Zr4CoRh5Sn4 (Pm)

This crystal was derived from Sc2Rh3Sn2 (R3m; itself a constructed crystal) by replacing 16.7% of the Rh by Co in an ordered pattern, then replacing Sc by Zr.

The geometry is from PBEsol (our DFT code, 420 eV cutoff) under symmetry constraints. Single-point runs followed with the hybrid HSE06 (our DFT code). Values from the machine-learned potential PET-OMat-S follow a separate relaxation.

Computing times, on virtual CPUs of a shared AMD EPYC server
Method | k-points | One run
PBEsol (our DFT code) | 8×5×5 | 2.4 min on 6 CPUs
r2SCAN (VASP) | 8×5×5 | not given
HSE06 (our DFT code) | 8×5×5 | 3.8 min on 16 CPUs
PET-OMat-S | n/a | under 1 s on 1 CPU
One run is the wall time to compute the 14-atom cell from scratch, at fixed geometry with those k-points, plus any analysis of its bands, orbitals and charges, which differs between methods.

HSE06 tends to make a metal's bands too wide and its moments too large, so a GGA is often nearer to measurement. The density of states is a broadened average over interpolated bands, and can be 20% or more from the value at the Fermi level itself. The spins were started parallel, and another order may lie lower. A review of the runs doubts the density of states, as the average over energy may be far from the value at the Fermi level itself, and can even change the other way.

Monoclinic, Pm (No. 6), with a = 7.725 Å, b = 4.468 Å, c = 7.736 Å, β = 109.5°
Zr 1a (0.993, 0, 0.996), 1b (0.998, 1/2, 0.501), 1b (0.530, 1/2, 0.004), 1a (0.527, 0, 0.515)
Co 1a (0.636, 0, 0.879)
Rh 1b (0.628, 1/2, 0.376), 1b (0.145, 1/2, 0.880), 1a (0.142, 0, 0.381), 1a (0.382, 0, 0.129), 1b (0.380, 1/2, 0.625)
Sn 1a (0.259, 0, 0.754), 1b (0.247, 1/2, 0.248), 1a (0.767, 0, 0.250), 1b (0.768, 1/2, 0.762)

Property | PBEsol | HSE06 | PET-OMat-S
Formation energy (eV/atom) | −0.766 | n/a | −0.731
Spin moment per atom (μB) | 0.11 | 0.14 | n/a
Volume per atom (Å³) | 17.97 | n/a | 18.64
Bulk modulus (GPa) | n/a | n/a | 146
Density of states within 0.4 eV of E_F (states/eV per atom) | 0.62 | 0.23 | n/a

It has no band gap in PBEsol. It has none in HSE06 either.

At 0 K, PET-OMat-S finds no imaginary vibration in a supercell of 28 atoms.